Relaxed structures from a DFT study of Cd on Si's site in SiGe (F-43m); an ordered alloy

They can include metastable forms, forms that only their symmetry keeps from distorting, and reference structures, such as a clean host or a free molecule. Many lattices were held, and may come from another functional. Learned potentials proposed many of the starting structures, and made any amorphous part.

A supercell with the defect (1 Cd, 108 Ge and 107 Si atoms, charge -2), relaxed in r2SCAN:
216
Lattice="-0.0001 0 -16.6403 16.6402 0 0.0001 0 -16.6402 0" pbc="T T T"
Ge 16.577 -16.577 -16.57
Ge 2.838 -2.838 -16.576
Si 6.923 -15.262 -15.263
Si 12.482 -15.251 -15.252
Si 4.15 -12.489 -15.263
Si 9.705 -12.48 -15.253
Si 15.251 -12.482 -15.251
Si 1.386 -9.706 -15.255
Si 6.931 -9.706 -15.253
Si 12.48 -9.705 -15.253
Si 4.16 -6.928 -15.254
Si 9.706 -6.932 -15.254
Si 15.262 -6.923 -15.263
Si 6.928 -4.16 -15.254
Si 12.489 -4.151 -15.263
Si 9.706 -1.386 -15.255
Si 1.348 -15.232 -15.233
Si 1.42 -4.176 -15.238
Si 4.176 -1.42 -15.238
Si 15.232 -1.348 -15.233
Ge 5.543 -13.87 -13.87
Ge 11.094 -13.868 -13.867
Ge 2.774 -11.094 -13.868
Ge 8.318 -11.095 -13.867
Ge 13.868 -11.094 -13.867
Ge -0.001 -8.318 -13.867
Ge 5.544 -8.318 -13.869
Ge 11.095 -8.318 -13.867
Ge 8.318 -5.545 -13.869
Ge 13.87 -5.543 -13.87
Ge 0.004 -2.767 -13.888
Ge 11.094 -2.774 -13.868
Ge 2.767 -0.004 -13.888
Ge 8.318 0.001 -13.867
Ge 0.01 -13.84 -13.838
Ge 2.762 -5.57 -13.844
Ge 5.57 -2.762 -13.844
Ge 13.84 -0.01 -13.838
Si 4.15 -15.262 -12.49
Si 9.705 -15.252 -12.481
Si 15.251 -15.251 -12.482
Si 1.385 -12.458 -12.46
Si 6.93 -12.482 -12.484
Si 12.481 -12.481 -12.481
Si 4.16 -9.706 -12.482
Si 9.706 -9.706 -12.481
Si 15.252 -9.705 -12.481
Si 1.389 -6.951 -12.462
Si 6.931 -6.931 -12.482
Si 12.482 -6.93 -12.484
Si 4.16 -4.16 -12.485
Si 9.706 -4.16 -12.482
Si 15.262 -4.15 -12.49
Si 1.385 -1.385 -12.49
Si 6.951 -1.389 -12.462
Si 12.458 -1.385 -12.46
Ge 2.775 -13.868 -11.095
Ge 8.319 -13.866 -11.095
Ge 13.868 -13.868 -11.091
Ge -0.002 -11.084 -11.083
Ge 5.547 -11.095 -11.096
Ge 11.094 -11.094 -11.094
Ge 2.773 -8.328 -11.086
Ge 8.319 -8.319 -11.095
Ge 13.866 -8.319 -11.095
Ge -0.001 -5.546 -11.095
Ge 5.545 -5.544 -11.095
Ge 11.095 -5.547 -11.096
Ge 2.772 -2.772 -11.098
Ge 8.328 -2.774 -11.085
Ge 13.868 -2.775 -11.094
Ge 0.001 -0.001 -11.097
Ge 5.546 0.001 -11.095
Ge 11.084 0.001 -11.083
Si 1.387 -15.254 -9.707
Si 6.932 -15.252 -9.708
Si 12.482 -15.253 -9.705
Si 4.161 -12.48 -9.708
Si 9.707 -12.481 -9.707
Si 15.253 -12.482 -9.704
Si 1.387 -9.706 -9.707
Si 6.932 -9.706 -9.707
Si 12.481 -9.707 -9.707
Si 4.16 -6.932 -9.707
Si 9.706 -6.932 -9.707
Si 15.252 -6.932 -9.708
Si 1.386 -4.158 -9.708
Si 6.931 -4.16 -9.707
Si 12.48 -4.161 -9.708
Si 4.158 -1.386 -9.708
Si 9.706 -1.388 -9.707
Si 15.254 -1.387 -9.706
Ge 0 -13.869 -8.316
Ge 5.547 -13.868 -8.32
Ge 11.097 -13.867 -8.317
Ge 2.774 -11.084 -8.329
Ge 8.32 -11.094 -8.319
Ge 13.867 -11.097 -8.317
Ge -0.002 -8.331 -8.329
Ge 5.547 -8.318 -8.319
Ge 11.094 -8.32 -8.319
Ge 2.774 -5.546 -8.319
Ge 8.318 -5.547 -8.319
Ge 13.867 -5.547 -8.32
Ge 0.001 -2.774 -8.316
Ge 5.546 -2.774 -8.319
Ge 11.084 -2.774 -8.329
Ge 2.774 -0.001 -8.316
Ge 8.331 0.001 -8.329
Ge 13.869 0 -8.316
Si 1.391 -12.461 -6.952
Si 1.385 -6.954 -6.955
Si 6.954 -1.385 -6.955
Si 12.461 -1.391 -6.952
Si 4.162 -15.251 -6.931
Si 9.709 -15.253 -6.932
Si 15.265 -15.265 -6.921
Si 6.933 -12.481 -6.933
Si 12.484 -12.485 -6.929
Si 4.161 -9.705 -6.933
Si 9.707 -9.707 -6.933
Si 15.253 -9.709 -6.932
Si 6.93 -6.93 -6.931
Si 12.481 -6.933 -6.933
Si 4.151 -4.15 -6.925
Si 9.705 -4.161 -6.933
Si 15.251 -4.162 -6.931
Si 1.387 -1.387 -6.925
Ge 2.764 -13.843 -5.571
Ge 0.01 -5.575 -5.574
Ge 13.842 -2.764 -5.571
Ge 5.575 -0.01 -5.574
Ge 8.322 -13.868 -5.546
Ge 13.873 -13.873 -5.541
Ge 0 -11.097 -5.545
Ge 5.547 -11.094 -5.546
Ge 11.096 -11.097 -5.546
Ge 2.775 -8.319 -5.546
Ge 8.319 -8.319 -5.547
Ge 13.868 -8.322 -5.546
Ge 5.543 -5.543 -5.543
Ge 11.093 -5.547 -5.546
Ge 2.769 -2.769 -5.525
Ge 8.319 -2.775 -5.546
Ge 0.008 -0.008 -5.522
Ge 11.097 0 -5.545
Si 6.932 -15.251 -4.163
Si 1.426 -15.238 -4.176
Si 4.162 -12.482 -4.163
Si 9.709 -12.482 -4.16
Si 1.387 -9.707 -4.159
Si 6.932 -9.705 -4.161
Si 12.482 -9.709 -4.16
Si 4.15 -6.923 -4.152
Si 9.705 -6.932 -4.161
Si 15.251 -6.932 -4.163
Si 1.348 -4.18 -4.182
Si 6.923 -4.15 -4.152
Si 12.482 -4.162 -4.163
Si 9.707 -1.387 -4.159
Si 15.238 -1.426 -4.176
Si 4.18 -1.348 -4.182
Si 12.492 -15.265 -4.149
Si 15.265 -12.492 -4.149
Ge 2.843 -16.577 -2.837
Ge 0.008 -13.892 -2.765
Ge 11.097 -13.869 -2.773
Ge 5.576 -13.839 -2.763
Ge 2.774 -11.098 -2.772
Ge 8.331 -11.084 -2.775
Ge 13.869 -11.097 -2.773
Ge 0.001 -8.317 -2.773
Ge 5.546 -8.318 -2.774
Ge 11.084 -8.331 -2.775
Ge 13.84 -5.575 -2.763
Ge 2.767 -5.526 -2.769
Ge 8.318 -5.546 -2.774
Ge 5.526 -2.767 -2.769
Ge 11.098 -2.774 -2.772
Ge 16.577 -2.843 -2.837
Ge 8.317 -0.001 -2.772
Ge 13.892 -0.008 -2.765
Si 9.707 -15.254 -1.387
Si 4.181 -15.232 -1.426
Si 1.387 -12.489 -1.386
Si 6.954 -12.458 -1.388
Si 12.461 -12.461 -1.382
Si 4.158 -9.706 -1.387
Si 9.706 -9.706 -1.386
Si 15.254 -9.707 -1.387
Si 6.951 -6.951 -1.385
Si 12.458 -6.954 -1.389
Si 1.385 -6.924 -1.388
Si 4.176 -4.176 -1.353
Si 9.706 -4.158 -1.387
Si 15.232 -4.18 -1.425
Cd 1.384 -1.384 -1.389
Si 6.924 -1.385 -1.388
Si 12.489 -1.387 -1.386
Si 15.238 -15.238 -1.347
Ge 2.769 -13.888 -0.005
Ge 8.319 -13.868 0.001
Ge 13.843 -13.843 -0.009
Ge 0.001 -11.098 0
Ge 5.546 -11.094 0.001
Ge 11.085 -11.084 0.001
Ge 2.772 -8.316 -0.001
Ge 8.328 -8.328 0
Ge 13.868 -8.319 0.001
Ge 5.57 -5.57 -0.011
Ge 0.004 -5.526 -0.006
Ge 11.094 -5.546 0.001
Ge 8.316 -2.772 -0.001
Ge 13.888 -2.769 -0.005
Ge 5.526 -0.004 -0.006
Ge 11.098 -0.001 0
